Relaxed surfaces of Cu2GeS3 (Cc)

Miller indices refer to the conventional cell with roughly a = 6.4 Å, b = 11.2 Å, c = 6.4 Å, beta = 109.1°. A slab's termination, or an adsorbate's site, needn't be the most stable one. Unless it was free, the lattice is the bulk crystal's, which may come from another functional.

A (11-1) slab (24 Cu, 12 Ge and 36 S atoms), relaxed in r2SCAN with the first 32 atoms held:
72
Lattice="7.4671 0 0 -3.7165 12.3751 0 0 0 28.3997" pbc="T T F"
Cu 1.91 5.834 11.837
Cu 5.644 5.877 11.816
Cu 0.052 12.021 11.837
Cu 3.786 12.065 11.816
S 3.791 1.893 12.205
S 1.932 8.081 12.205
S 0.072 1.943 12.257
S -1.786 8.131 12.257
Ge 2.041 2.436 13.445
Cu 5.631 2.465 13.44
Ge 0.183 8.624 13.445
Cu 3.773 8.653 13.44
S 1.948 4.725 13.848
S 5.666 4.718 13.777
S 0.089 10.913 13.848
S 3.808 10.906 13.777
Cu 0.039 5.298 15.007
Ge 3.916 5.321 14.989
Cu -1.819 11.485 15.007
Ge 2.058 11.508 14.989
S 5.66 1.302 15.401
S 1.926 1.361 15.373
S 0.068 7.549 15.373
S 3.801 7.49 15.401
Cu 0.052 1.864 16.583
Cu 3.786 1.908 16.563
Cu -1.806 8.052 16.583
Cu 1.927 8.095 16.563
S 0.074 4.111 16.952
S 3.823 4.161 17.003
S -1.784 10.299 16.952
S 1.965 10.349 17.003
S 3.931 0.074 7.389
S 2.073 6.261 7.389
S 5.659 5.873 7.462
S 3.801 12.061 7.462
Cu 1.932 4.231 8.003
Cu 0.073 10.419 8.003
Cu 1.946 0.098 8.571
Ge 5.802 0.253 8.617
Cu 0.088 6.286 8.571
Ge 3.944 6.441 8.617
S 1.913 2.408 9.107
S 5.694 2.536 9.137
S 0.055 8.595 9.107
S 3.835 8.723 9.137
Ge 0.103 3.094 10.22
Cu 3.77 3.136 10.248
Ge -1.755 9.281 10.22
Cu 1.911 9.324 10.248
S 3.792 5.371 10.642
S 1.934 11.558 10.642
S 0.054 5.284 10.673
S -1.804 11.471 10.673
Ge 5.787 4.728 18.187
Ge 3.929 10.916 18.187
Cu 1.904 4.642 18.299
Cu 0.046 10.83 18.299
S 3.699 0.72 18.529
S 1.841 6.908 18.529
S 0.062 0.763 18.554
S -1.796 6.951 18.554
Cu 5.567 1.665 19.205
Cu 3.709 7.853 19.205
Ge 1.987 1.136 20.114
S 5.837 3.697 20.135
Ge 0.129 7.324 20.114
S 3.979 9.885 20.135
S 1.642 3.407 20.199
Cu 3.726 3.646 20.211
S -0.216 9.594 20.199
Cu 1.868 9.834 20.211

A (023) slab (24 Cu, 12 Ge and 36 S atoms), relaxed in r2SCAN with the first 27 atoms held:
72
Lattice="6.4235 0 0 1.1086 17.8858 0 0 0 25.2733" pbc="T T F"
Ge 2.068 1.918 10.568
S 4.319 17.778 10.562
S 5.371 7.936 10.888
Cu 4.289 9.957 11.02
Cu 5.369 0.141 11.332
S 1.085 15.994 11.253
S 2.112 6.195 11.573
Cu 1.106 8.238 11.639
S 4.273 14.283 11.883
Cu 3.237 16.31 11.958
S 5.349 4.477 12.185
Ge 4.228 6.383 12.19
S 1.107 12.507 12.471
Ge 6.389 14.534 12.477
S 2.159 2.665 12.796
Cu 1.077 4.687 12.929
S 4.297 10.724 13.161
Cu 3.266 12.756 13.241
S 5.324 0.924 13.482
Cu 4.318 2.967 13.547
S 1.061 9.013 13.791
Cu 6.449 11.04 13.867
Ge 1.017 1.113 14.099
S 3.245 17.093 14.094
S 4.319 7.236 14.38
Ge 3.177 9.263 14.386
S 6.479 15.281 14.705
S 4.278 0.385 6.91
S 6.34 8.403 7.225
S 2.164 16.683 7.672
S 3.161 6.916 7.942
Cu 3.965 2.134 8.079
Cu 6.118 0.476 8.174
Cu 5.734 10.102 8.32
S 5.337 15.001 8.334
Ge 4.263 16.904 8.291
Cu 1.764 8.558 8.501
S 6.339 5.129 8.619
Ge 5.25 7.039 8.61
S 2.116 13.207 8.908
Cu 1.077 15.227 9.037
Cu 1.984 5.626 9.338
S 3.077 3.532 9.429
Cu 4.198 13.592 9.651
S 5.323 11.585 9.769
S 6.358 1.697 10.001
Cu 5.284 3.728 10.016
Ge 1.1 11.78 10.212
S 2.143 9.785 10.297
Cu 5.367 17.365 15.026
S 1.051 5.44 15.051
Cu 6.515 7.522 15.266
S 3.25 13.577 15.381
S 4.3 3.95 15.643
Cu 2.31 15.675 15.643
Cu 3.059 5.891 16.037
Ge 5.377 13.706 16.02
S 6.443 11.751 16.099
S 1.031 2.007 16.181
Cu 2.219 11.812 16.181
Cu 3.249 2.19 16.374
S 3.236 9.874 16.614
Ge 6.362 4.248 16.71
Cu 5.48 9.865 16.777
Cu 0.094 0.193 17.076
S 4.316 0.437 17.166
Ge 2.118 7.871 17.272
Ge 4.241 16.468 17.336
S 6.399 8.045 17.555
S 2.15 16.289 17.876
S 5.456 14.731 18.008
S 3.449 6.531 18.194

A (13-2) slab (20 Cu, 10 Ge and 30 S atoms), relaxed in r2SCAN with the first 24 atoms held:
60
Lattice="8.3513 0 0 2.4836 10.8671 0 0 0 25.3585" pbc="T T F"
S 3.559 0.67 10.737
S 4.36 4.297 10.692
S 5.158 7.886 10.745
Ge 5.089 2.237 11.039
Cu 6.053 5.782 11.038
Cu 6.852 9.415 10.998
S 1.007 3.135 11.903
S 2.698 10.417 11.917
S 1.837 6.76 11.967
Cu 1.894 1.054 12.237
Cu 2.694 4.635 12.225
Ge 3.47 8.381 12.306
S 7.696 9.273 13.108
S 6.01 1.996 13.161
S 6.895 5.647 13.153
Cu 7.705 3.524 13.414
Ge 8.425 7.214 13.456
Cu 9.389 10.758 13.455
S 3.55 4.526 14.333
S 4.344 8.112 14.319
S 2.689 0.869 14.384
Cu 6.031 9.612 14.641
Ge 4.323 2.491 14.723
Cu 5.23 6.03 14.654
S 4.239 0.356 7.129
S 5.26 4.015 7.074
S 5.932 7.758 7.191
Ge 7.766 9.257 7.354
Cu 5.486 2.014 7.8
Cu 6.392 5.68 7.805
S 1.748 2.95 8.234
S 3.444 10.187 8.245
S 2.715 6.541 8.287
Cu 3.583 4.385 8.468
Cu 2.594 0.835 8.629
Ge 4.189 8.145 8.585
S 7.745 5.439 9.539
S 8.491 9.026 9.534
S 6.863 1.764 9.591
Cu 9.415 6.991 9.743
Ge 8.633 3.377 9.796
Cu 10.182 10.473 9.793
S 8.623 3.398 15.531
S 10.319 10.565 15.537
S 9.316 6.968 15.551
Ge 0.972 1.31 15.978
Cu 1.999 4.909 16
Cu 2.766 8.402 15.973
Cu 5.912 0.139 16.466
Cu 6.679 3.841 16.462
S 5.186 2.22 16.755
S 6.03 5.92 16.815
S 6.901 9.425 16.755
Ge 7.893 7.506 17.494
Ge 3.971 6.349 17.597
Cu 3.219 2.762 17.693
Cu 4.938 9.85 17.664
S 1.765 1.092 18.006
S 2.607 4.788 18.222
S 3.415 8.355 18.173

A (22-1) slab (16 Cu, 8 Ge and 24 S atoms), relaxed in r2SCAN with the first 19 atoms held:
48
Lattice="6.4606 0 0 1.1023 12.3317 0 0 0 24.8071" pbc="T T F"
Cu 2.452 9.397 10.303
S 6.765 10.155 10.352
Cu 5.637 0.078 10.745
S 3.489 0.842 10.823
Cu 3.501 3.089 11.175
S 1.353 3.889 11.318
Ge 1.447 6.218 11.635
S 5.688 6.898 11.788
Ge 5.684 9.235 12.049
S 3.574 9.868 12.232
Cu 3.571 12.116 12.575
S 0.323 0.542 12.658
Cu 0.304 2.796 13.056
S 4.617 3.555 13.105
Cu 4.591 5.809 13.498
S 2.444 6.573 13.576
Cu 2.455 8.82 13.928
S 6.768 9.62 14.071
Ge 6.862 11.949 14.387
S 3.28 1.277 6.994
S 1.416 4.38 7.597
Cu 5.23 1.137 7.793
S 5.721 7.605 7.944
Cu 3.355 3.286 8.01
Cu 1 6.44 8.361
S 3.292 10.489 8.445
Cu 5.228 9.498 8.848
Ge 2.546 0.28 8.854
S 0.372 1.209 9.17
Ge 6.771 3.54 9.278
S 4.659 4.225 9.5
Cu 4.746 6.552 9.637
S 2.505 7.14 9.887
S 3.547 0.31 14.517
Ge 3.582 2.667 14.871
S 1.459 3.323 14.965
Cu 1.44 5.583 15.401
S 5.73 6.23 15.377
Cu 3.244 11.379 15.695
S 3.687 9.221 15.889
Cu 5.9 8.409 15.957
Cu 6.509 2.114 16.132
S 1.303 12.227 16.355
S 4.589 3.03 16.82
Ge 2.166 8.092 17.029
S 2.586 5.967 17.331
Ge 5.016 5.402 17.394
S 6.925 8.981 17.881

A (15-1) slab (20 Cu, 10 Ge and 30 S atoms), relaxed in r2SCAN with the first 24 atoms held:
60
Lattice="7.4671 0 0 -1.8242 14.247 0 0 0 24.2679" pbc="T T F"
Cu 3.75 10.75 10.31
Cu 0.016 10.769 10.354
S 5.554 0.825 10.531
S 1.835 0.878 10.482
Ge 1.761 13.868 10.984
Cu 5.638 13.873 11.014
S -0.038 3.96 11.198
S 3.711 4.032 11.193
Cu 1.87 2.782 11.732
Ge 5.46 2.801 11.755
S 1.859 7.134 11.848
S 5.592 7.16 11.908
Cu -0.001 5.934 12.371
Cu 3.733 5.953 12.415
S 3.728 10.309 12.544
S -0.021 10.256 12.592
Ge 5.477 9.052 13.046
Cu 1.887 9.056 13.075
S 1.854 13.391 13.259
S 5.603 13.462 13.254
Ge -0.115 12.231 13.817
Cu 3.763 12.213 13.793
S 5.575 2.317 13.91
S 1.842 2.343 13.97
S -0.029 13.734 6.933
S 3.77 13.731 6.956
S 3.721 2.609 7.741
S 0.017 2.663 7.745
Ge 5.611 13.016 7.858
Cu 1.861 13.099 7.914
Cu 5.58 1.486 8.098
Cu 1.912 1.447 8.209
S 5.598 5.755 8.447
S 1.84 5.689 8.53
Cu 3.823 4.445 8.919
Ge -0.1 4.532 8.899
S 3.662 8.8 9.066
S 0.009 8.861 9.122
Cu 5.586 7.686 9.647
Ge 1.824 7.72 9.669
S 5.601 11.943 9.783
S 1.883 11.975 9.855
Cu 3.674 1.138 14.533
Cu 0.001 1.122 14.598
Cu 5.523 4.443 14.583
S 0.039 5.393 14.62
S 3.602 5.51 14.64
Cu 0.113 7.487 15.222
S 5.634 8.612 15.281
S 1.987 8.62 15.36
Ge 1.793 4.094 15.516
Cu 1.944 10.726 15.899
Cu 5.626 10.74 15.898
S 0.065 11.891 16.006
Ge 3.695 7.3 16.238
S 3.783 11.883 16.171
Cu 0.09 14.082 16.502
Ge 3.844 14.077 16.501
S 3.82 0.926 16.82
S 0.026 0.935 16.896

A (023) slab (24 Cu, 12 Ge and 36 S atoms), relaxed in r2SCAN with the first 28 atoms held:
72
Lattice="6.4235 0 0 1.1086 17.8858 0 0 0 25.3605" pbc="T T F"
S 4.262 0.591 10.522
Cu 3.18 2.613 10.655
S 6.4 8.65 10.888
Cu 5.369 10.682 10.967
S 2.112 16.736 11.208
Cu 6.421 0.893 11.273
S 3.164 6.939 11.518
Cu 2.129 8.966 11.593
S 5.349 15.019 11.82
Ge 4.228 16.925 11.825
S 6.422 5.163 12.106
Ge 5.28 7.189 12.112
S 2.159 13.207 12.431
Cu 1.077 15.228 12.564
S 3.188 3.379 12.796
Cu 2.157 5.412 12.876
S 5.324 11.466 13.117
Cu 4.318 13.508 13.182
S 6.376 1.668 13.426
Cu 5.34 3.695 13.502
S 2.137 9.748 13.729
Ge 1.017 11.654 13.734
Ge 2.068 1.918 14.021
S 4.319 17.778 14.015
S 5.371 7.936 14.34
Cu 4.289 9.957 14.473
S 1.085 15.994 14.705
Cu 5.369 0.141 14.784
S 5.244 1.02 6.872
S 1.053 9.133 7.201
S 3.162 17.379 7.635
Ge 3.195 9.659 7.802
Cu 4.65 2.735 7.946
S 4.198 7.682 7.986
Cu 0.68 1.165 8.136
S 6.366 15.638 8.28
Ge 5.266 17.539 8.26
Cu 6.553 10.605 8.412
S 1.061 5.873 8.54
Cu 6.326 7.831 8.672
S 3.103 13.89 8.924
Cu 2.071 15.934 9.002
Cu 3.143 6.211 9.324
S 4.271 4.232 9.386
Cu 5.195 14.306 9.627
S 6.344 12.299 9.702
S 1.055 2.43 9.911
Ge 6.464 4.441 9.857
S 3.174 10.422 10.22
Ge 2.112 12.444 10.201
S 2.136 6.304 14.98
Cu 1.089 8.331 15.187
S 4.306 14.356 15.294
Cu 3.169 16.343 15.512
S 5.34 4.473 15.693
Ge 4.233 6.419 15.697
Cu 1.111 4.537 15.773
S 1.085 12.475 15.877
Cu 3.296 12.606 16.116
Ge 6.395 14.607 16.085
S 2.113 2.603 16.185
Cu 4.328 2.662 16.449
S 4.342 10.753 16.631
Cu 6.542 10.637 16.753
S 5.372 0.842 16.995
S 1.129 8.83 17.42
S 3.186 17.035 17.624
S 4.425 7.259 17.749
Cu 5.38 16.922 17.714
Ge 3.255 9.175 17.81
Ge 1.091 1.153 17.962
S 6.515 15.083 18.163

A (12-1) slab (24 Cu, 12 Ge and 36 S atoms), relaxed in r2SCAN with the first 28 atoms held:
72
Lattice="7.4671 0 0 0.034 15.3456 0 0 0 25.3472" pbc="T T F"
Cu 1.874 11.545 10.622
Cu 5.608 11.509 10.589
S 7.444 6.121 10.898
S 3.695 6.092 10.963
Ge 3.602 8.394 11.288
Cu 7.479 8.368 11.274
S 5.575 2.935 11.541
S 1.842 2.983 11.585
Ge 1.727 5.173 11.864
Cu 5.604 5.189 11.889
S 3.712 15.114 12.224
S 7.461 15.178 12.191
Cu 3.716 2.048 12.503
Cu 7.449 2.083 12.536
S 5.586 12.005 12.811
S 1.837 11.976 12.877
Ge 1.744 14.278 13.202
Cu 5.621 14.252 13.188
S 3.717 8.82 13.454
S 7.45 8.867 13.499
Cu 3.746 11.073 13.803
Ge 7.335 11.057 13.778
S 1.82 5.653 14.138
S 5.569 5.716 14.105
Cu 1.857 7.932 14.417
Cu 5.591 7.967 14.45
S 3.694 2.544 14.725
S 7.412 2.515 14.791
S 3.782 9.563 7.019
S 7.377 9.635 7.338
S 5.582 6.411 7.722
S 1.805 6.493 7.732
Ge 6.51 11.82 7.718
Ge 5.522 8.572 7.997
Cu 4.12 11.432 8.048
Cu 1.938 8.653 8.054
S 7.376 3.286 8.313
S 3.701 3.362 8.351
Cu 0.036 5.551 8.628
Cu 3.636 5.614 8.556
S 1.809 0.26 8.929
S 5.542 0.27 9.057
Cu 1.818 2.498 9.301
Ge 5.533 2.6 9.317
S 7.492 12.416 9.654
S 3.697 12.572 9.814
Cu 7.493 14.672 9.933
Ge 3.627 14.822 9.892
S 5.534 9.183 10.312
S 1.84 9.298 10.278
Ge 7.325 4.791 15.083
Cu 3.739 4.801 15.178
S 1.873 14.828 15.371
S 5.583 14.796 15.482
Ge 5.386 1.673 15.824
Cu 3.714 13.693 15.82
Cu 7.459 13.73 15.775
Cu 1.88 1.824 15.882
S 7.472 11.526 15.995
S 3.821 11.53 16.066
Cu 1.934 10.46 16.396
S 1.862 8.301 16.685
S 5.483 8.447 16.668
Cu 7.366 7.359 17.054
S 7.453 5.106 17.302
S 3.703 5.413 17.365
Ge 5.555 10.717 17.415
Cu 1.936 4.041 17.595
Cu 5.486 4.118 17.656
S 2.624 2.017 18.039
S 4.793 2.063 18.036
Ge 3.639 7.626 18.075

A (13-2) slab (20 Cu, 10 Ge and 30 S atoms), relaxed in r2SCAN with the first 24 atoms held:
60
Lattice="8.3513 0 0 2.4836 10.8671 0 0 0 25.4203" pbc="T T F"
S 1.007 3.135 10.697
S 2.698 10.417 10.711
S 1.837 6.76 10.762
Cu 1.894 1.054 11.032
Cu 2.694 4.635 11.019
Ge 3.47 8.381 11.101
S 6.895 5.647 11.948
S 7.696 9.273 11.903
S 6.01 1.996 11.956
Cu 7.705 3.524 12.209
Cu 9.389 10.758 12.249
Ge 8.425 7.214 12.25
S 3.55 4.526 13.128
S 4.344 8.112 13.114
S 2.689 0.869 13.178
Cu 5.23 6.03 13.448
Cu 6.031 9.612 13.436
Ge 4.323 2.491 13.517
S 8.549 3.383 14.319
S 9.347 6.972 14.372
S 10.231 10.624 14.364
Cu 2.69 8.501 14.625
Ge 0.926 1.324 14.667
Cu 1.89 4.868 14.666
S 1.646 2.917 7.117
S 2.595 6.614 7.118
S 3.401 10.089 7.065
Ge 4.293 8.06 7.316
Cu 2.967 4.571 7.825
Cu 2.128 0.862 7.871
S 8.444 9.068 8.145
S 7.64 5.431 8.225
S 6.845 1.794 8.373
Cu 9.184 7.046 8.433
Ge 8.489 3.429 8.637
Cu 10.1 10.434 8.578
S 3.59 0.63 9.53
S 4.387 4.315 9.514
S 5.131 7.903 9.576
Cu 6.953 9.382 9.734
Ge 5.136 2.227 9.78
Cu 6.078 5.801 9.807
S 5.253 2.224 15.537
S 6.934 9.503 15.53
S 5.995 5.852 15.568
Cu 6.923 3.762 15.929
Ge 7.605 7.401 15.929
Cu 6.136 0.148 15.963
Cu 3.324 2.721 16.525
Cu 4.982 9.825 16.488
S 1.823 1.082 16.726
S 2.748 4.811 16.809
S 3.492 8.246 16.765
Ge 4.467 6.251 17.566
Cu 9.09 5.055 17.692
Cu 9.928 8.851 17.7
S 8.435 7.195 17.935
S 6.783 0.037 18.1
S 7.571 3.518 18.068
Ge 8.479 1.488 18.563

A (011) slab (16 Cu, 8 Ge and 24 S atoms), relaxed in r2SCAN with the first 19 atoms held:
48
Lattice="6.4235 0 0 -2.1031 12.7588 0 0 0 24.7866" pbc="T T F"
Cu 2.157 5.542 10.413
S 3.188 3.52 10.639
S 2.137 9.957 10.607
Cu 5.34 3.938 11.289
Cu 4.289 10.275 11.312
S -0.048 1.923 11.517
S -1.053 8.256 11.483
Ge 2.068 2.259 12.068
Cu 1.106 8.667 12.181
S 3.21 0.254 12.365
S 2.112 6.637 12.422
Ge 4.228 6.916 13.003
Cu 5.369 0.616 13.089
S 5.349 5.031 13.283
S 4.297 11.353 13.315
Cu 1.077 5.349 13.988
Cu 0.025 11.771 13.965
S 2.159 3.331 14.159
S 1.061 9.756 14.193
S 4.214 3.785 6.996
S 1.105 2.136 7.824
S -0.113 8.148 7.777
Ge -0.44 3.593 8.076
Cu 3.254 2.456 8.591
Cu -0.685 10.001 8.623
S 4.234 0.386 8.731
S 3.094 6.764 8.756
Cu 1.723 8.494 9.024
Cu -0.096 0.974 9.369
Ge 5.152 7.116 9.355
S -0.018 5.157 9.737
S -1.082 11.709 9.814
Ge 1.117 11.95 10.253
Ge 3.177 10.098 14.808
Cu 4.33 3.805 14.935
S 4.292 8.012 15.031
S 5.386 1.764 15.076
Cu 0.072 8.138 15.273
Ge 1.069 2.062 15.755
S 2.287 0.181 15.989
S 1.128 6.391 16.03
Cu 4.559 0.042 16.177
Cu 3.324 6.312 16.171
Cu -1.484 11.808 16.648
S 3.099 10.798 16.932
S 4.366 4.628 17.058
Ge 0.049 5.084 17.562
S 1.228 3.14 17.671
